Relaxed structures from a DFT study of these cases:
- bulk polar (Pca21) Hf0.5Zr0.5O2; ordered alloy, stress-free
- bulk hcp Ru; stress-free
- a shorted capacitor of polar (Pca21) Hf0.5Zr0.5O2 (111) between Ru(0001) electrodes; 6 cation planes thick, ordered alloy, hcp Ru strained to fit the film, abrupt single-domain model

They can include metastable forms, forms that only their symmetry keeps from distorting, and reference structures, such as a clean host or a free molecule. Many lattices were held, and may come from another functional. Learned potentials proposed many of the starting structures, and made any amorphous part.

A periodic stack of film and electrode (10 Hf, 4 La, 46 O, 42 Ru and 10 Zr atoms), relaxed in r2SCAN+rVV10 with its third lattice vector free:
112
Lattice="-3.4862 6.227 0 -7.2698 0 0 -1.8005 1.7584 31.3232" pbc="T T T"
Hf -8.944 3.239 0.15
O -3.512 2.012 0.478
O -9.03 5.402 0.913
O -6.929 2.955 0.951
O -0.638 0.415 1.695
O -4.583 3.782 1.912
O -6.804 6.242 2.059
O -9.124 3.221 2.25
Hf -3.549 2.061 2.737
O -5.467 1.188 2.764
Zr -7.276 2.114 2.877
Zr -8.664 5.295 2.984
Hf -5.159 5.364 3.07
O -6.93 4.13 3.491
O -1.754 1.229 3.794
O -3.215 5.128 3.868
O -4.095 2.556 4.623
O -8.063 5.868 4.948
O -6.822 2.14 5.055
O -5.343 5.347 5.202
O -8.956 3.323 5.659
Hf -7.009 4.164 5.724
Zr -3.497 4.236 5.832
Zr -1.4 1.19 5.902
Hf -5.155 1.275 6.012
O -10.423 6.25 6.431
O -3.209 1.037 6.821
O -5.22 3.354 6.753
O -7.574 4.656 7.605
O -8.079 1.767 7.87
O -3.028 4.253 8.01
O -5.338 1.242 8.139
O -5.173 5.429 8.637
Hf -10.496 6.294 8.658
Zr -6.982 6.36 8.767
Zr -4.886 3.311 8.878
Hf -8.63 3.377 8.981
O -3.153 2.14 9.415
O -8.711 5.491 9.713
O -6.69 3.124 9.782
O -7.577 0.602 10.499
O -4.316 3.834 10.867
O -6.566 6.38 10.942
O -8.832 3.377 11.112
Hf -3.223 2.18 11.644
Zr -7.026 2.223 11.78
Zr -8.336 5.41 11.798
O -5.136 1.35 11.856
Hf -4.887 5.493 11.914
O -6.662 4.247 12.342
O -10.196 5.348 12.545
O -1.506 1.324 12.563
O -3.43 2.605 13.716
O -6.822 2.17 13.974
O -5.02 5.417 14.007
O -8.113 5.697 14.055
La -10.229 4.667 14.798
La -1.506 1.345 14.958
La -4.966 1.433 15.039
La -6.665 4.255 15.028
O -8.632 3.441 15.87
O -10.362 6.639 16.175
Ru -6.644 1.681 17.942
Ru -4.064 2.649 17.933
Ru -8.686 3.517 17.931
Ru -6.005 4.449 17.982
Ru -3.482 5.385 17.962
Ru -8.034 6.22 17.987
Ru -5.588 7.06 18.014
Ru -3.573 1.154 20.019
Ru -8.205 2.046 19.998
Ru -5.594 2.918 19.999
Ru -2.985 3.817 19.966
Ru -7.625 4.699 20.001
Ru -5.016 5.583 20.025
Ru -9.652 6.489 20.028
Ru -6.666 1.746 22.107
Ru -4.029 2.646 22.108
Ru -8.699 3.524 22.098
Ru -6.078 4.408 22.109
Ru -10.718 5.301 22.101
Ru -8.113 6.187 22.117
Ru -5.486 7.091 22.11
Ru -8.221 2.023 24.243
Ru -5.581 2.92 24.233
Ru -2.992 3.811 24.249
Ru -7.637 4.696 24.232
Ru -5.01 5.594 24.25
Ru -9.679 6.462 24.253
Ru -7.036 7.369 24.259
Ru -6.642 1.751 26.325
Ru -8.709 3.526 26.329
Ru -6.079 4.413 26.323
Ru -4.049 2.624 26.381
Ru -10.756 5.284 26.379
Ru -8.089 6.181 26.353
Ru -5.498 7.083 26.407
Ru -7.604 4.697 28.321
Ru -9.638 6.453 28.33
Ru -8.117 2.122 28.366
Ru -5.584 2.898 28.35
Ru -2.974 3.754 28.395
Ru -5.062 5.582 28.44
Ru -7.115 7.338 28.47
O -9.612 6.217 30.296
O -2.874 3.39 30.441
O -7.44 2.835 30.481
O -5.084 5.953 30.547
O -7.259 7.107 30.843
Zr -6.987 4.951 31.211
Zr -9.139 7.974 31.247
Hf -5.329 7.957 31.171

A periodic stack of film and electrode (10 Hf, 4 La, 46 O, 42 Ru and 10 Zr atoms), relaxed in r2SCAN+rVV10 with its third lattice vector free:
112
Lattice="-3.4862 6.227 0 -7.2698 0 0 1.3868 0.9849 31.2811" pbc="T T T"
O -3.372 2.038 0.528
O -8.947 5.35 0.69
O -6.946 2.66 0.785
O -0.831 0.411 1.679
O -4.62 3.782 1.987
O -6.867 6.241 2.193
O -1.847 3.277 2.327
O -5.537 1.169 2.68
Hf -3.56 2.079 2.722
Zr -7.363 2.082 2.89
Zr -8.674 5.289 2.943
Hf -5.195 5.364 3.109
O -6.944 4.084 3.485
O -1.781 1.235 3.853
O -3.236 5.17 3.895
O -4.129 2.525 4.627
O -8.109 5.817 4.943
O -6.851 2.103 5.066
O -5.381 5.33 5.24
O -1.715 3.285 5.715
Hf -7.04 4.128 5.712
Zr -3.515 4.215 5.809
Zr -1.421 1.155 5.93
Hf -5.175 1.238 6.007
O -3.174 6.223 6.465
O -3.243 1.004 6.837
O -5.24 3.322 6.753
O -7.592 4.623 7.612
O -0.828 1.731 7.919
O -3.058 4.227 8.014
O -5.371 1.213 8.155
O -5.197 5.413 8.614
Hf -3.251 6.252 8.667
Zr -7.009 6.324 8.774
Zr -4.909 3.286 8.852
Hf -1.394 3.366 8.966
O -3.182 2.113 9.406
O -8.737 5.45 9.723
O -6.713 3.126 9.803
O -0.349 0.527 10.564
O -4.285 3.894 10.81
O -6.54 6.318 10.961
O -1.574 3.343 11.116
O -5.196 1.29 11.574
Hf -3.257 2.149 11.585
Zr -7.021 2.199 11.709
Zr -8.379 5.393 11.822
Hf -4.861 5.468 11.946
O -6.617 4.221 12.395
O -1.515 1.346 12.675
O -2.915 5.325 12.779
O -3.93 2.794 13.371
O -7.682 6.019 13.774
O -6.604 2.188 13.874
O -5.04 5.501 14.145
O -1.369 3.519 14.447
Hf -6.737 4.262 14.552
Zr -3.248 4.273 14.698
Zr -1.083 1.299 14.756
Hf -4.9 1.368 14.782
O -2.766 6.364 15.363
O -2.982 1.664 15.468
O -5.059 3.387 15.507
Ru -9.464 6.629 17.427
Ru -3.184 1.373 17.491
Ru -0.65 2.313 17.539
Ru -5.301 3.213 17.527
Ru -7.357 4.914 17.514
Ru -2.635 4.054 17.593
Ru -4.723 5.81 17.559
Ru -4.829 1.649 19.511
Ru -0.164 0.779 19.556
Ru -2.192 2.537 19.586
Ru -6.864 3.456 19.583
Ru -4.223 4.328 19.582
Ru -8.878 5.227 19.582
Ru -6.281 6.096 19.562
Ru -3.28 1.367 21.656
Ru -0.642 2.259 21.673
Ru -5.297 3.138 21.664
Ru -2.681 4.034 21.68
Ru -7.331 4.931 21.683
Ru -4.722 5.816 21.666
Ru -9.366 6.722 21.657
Ru -0.161 0.778 23.797
Ru -4.822 1.639 23.81
Ru -2.191 2.54 23.802
Ru -6.872 3.421 23.815
Ru -4.233 4.327 23.803
Ru -1.629 5.22 23.801
Ru -6.265 6.105 23.804
Ru -3.256 1.372 25.898
Ru -5.311 3.117 25.872
Ru -2.651 4.032 25.914
Ru -7.37 4.929 25.906
Ru -4.694 5.849 25.892
Ru -9.379 6.7 25.937
Ru -0.657 2.246 25.986
Ru -4.297 4.343 27.835
Ru -4.724 1.657 27.945
Ru -6.811 3.46 27.948
Ru -6.281 6.011 27.908
Ru -2.261 2.58 28.021
Ru -1.6 5.198 27.96
Ru -3.621 6.965 28.02
O -5.695 4.737 29.522
O -3.686 2.272 29.749
O -3.583 6.584 30.105
La -2.104 0.983 30.985
La -5.612 1.464 31
La -3.671 4.378 30.982
La -7.5 4.275 31.108
